Relaxed structures: Fm-3m KCl(100) on F-43m NbRuSb(100)

2 cells of KCl(100) on 2 of NbRuSb(100), with [010] along [001]; the film is strained by −1.5% and −1.5% in the plane and +0.6% along its normal. The learned potential PET-MAD placed the film on the substrate, for up to three pairs of terminations. DFT then relaxed up to 6 Å on each side of the interface, with the rest of the substrate held and the rest of the film rigid, and the same atoms of each slab alone.

The interface (12 Cl, 12 K, 16 Nb, 16 Ru and 16 Sb atoms), relaxed in r2SCAN+rVV10:
72
Lattice="4.3486 4.3486 0 -4.3486 4.3486 0 0 0 56" pbc="T T F"
Ru 2.177 4.357 7.105
Sb -4.099 4.355 8.133
Sb -0.246 4.354 8.131
Nb 2.177 2.331 8.42
Nb 2.175 6.369 8.421
Ru 0.002 2.178 9.843
Ru 0.001 6.526 9.844
Nb -4.333 4.349 11.344
Nb -0.014 4.35 11.345
Sb 2.177 2.184 11.395
Sb 2.178 6.516 11.395
Ru -2.174 4.349 12.896
Ru 2.174 4.349 12.896
Sb 0 0 14.433
Nb -2.174 2.174 14.433
Nb 2.174 2.174 14.433
Sb 0 4.349 14.433
Ru 0 2.174 15.971
Ru 0 6.523 15.971
Nb 0 0 17.508
Sb -2.174 2.174 17.508
Sb 2.174 2.174 17.508
Nb 0 4.349 17.508
Ru -2.174 4.349 19.046
Ru 2.174 4.349 19.046
Sb 0 0 20.583
Nb -2.174 2.174 20.583
Nb 2.174 2.174 20.583
Sb 0 4.349 20.583
Ru 0 2.174 22.12
Ru 0 6.523 22.12
Nb 0 0 23.658
Sb -2.174 2.174 23.658
Sb 2.174 2.174 23.658
Nb 0 4.349 23.658
Ru -2.174 4.349 25.195
Ru 2.174 4.349 25.195
Sb 0 4.348 26.701
Sb 4.348 4.348 26.722
Nb 2.17 2.182 26.751
Nb 2.17 6.514 26.751
Ru -0.017 2.221 28.248
Ru -0.017 6.474 28.248
Nb -4.326 4.347 29.728
Nb -0.134 4.347 29.773
Sb 2.162 2.354 29.876
Sb 2.162 6.339 29.875
Ru -2.447 4.346 31.044
Cl 0.381 4.343 32.745
K -1.465 1.925 33.205
K -1.466 6.758 33.208
Cl -3.43 4.341 33.413
K 0.563 4.337 36.229
Cl -1.538 2.094 36.335
Cl -1.539 6.58 36.337
K -3.649 4.337 36.416
K -1.54 2.163 39.461
Cl -3.715 4.337 39.461
Cl 0.634 4.337 39.461
K -1.54 6.511 39.461
Cl -1.54 2.163 42.599
K -3.715 4.337 42.599
K 0.634 4.337 42.599
Cl -1.54 6.511 42.599
K -1.534 2.167 45.732
Cl -3.71 4.341 45.733
Cl 0.638 4.341 45.733
K -1.534 6.516 45.732
K -3.715 4.34 48.837
K 0.633 4.34 48.837
Cl -1.542 2.166 48.861
Cl -1.542 6.514 48.861

The strained slab of Fm-3m KCl(100) alone (12 Cl and 12 K atoms), relaxed in r2SCAN+rVV10:
24
Lattice="4.3486 4.3486 0 -4.3486 4.3486 0 0 0 28.8" pbc="T T F"
K -1.526 2.165 6.602
Cl -3.706 4.338 6.577
Cl 0.644 4.343 6.571
K -1.533 6.513 6.595
Cl -1.528 2.163 9.704
K -3.696 4.341 9.698
K 0.654 4.336 9.695
Cl -1.525 6.514 9.701
K -1.521 2.163 12.83
Cl -3.695 4.338 12.83
Cl 0.654 4.338 12.83
K -1.521 6.512 12.83
Cl -1.521 2.163 15.967
K -3.695 4.338 15.967
K 0.654 4.338 15.967
Cl -1.521 6.512 15.967
K -1.514 2.168 19.1
Cl -3.691 4.341 19.101
Cl 0.658 4.341 19.101
K -1.514 6.516 19.1
Cl -1.522 2.166 22.229
K -3.696 4.34 22.205
K 0.653 4.34 22.205
Cl -1.522 6.515 22.229
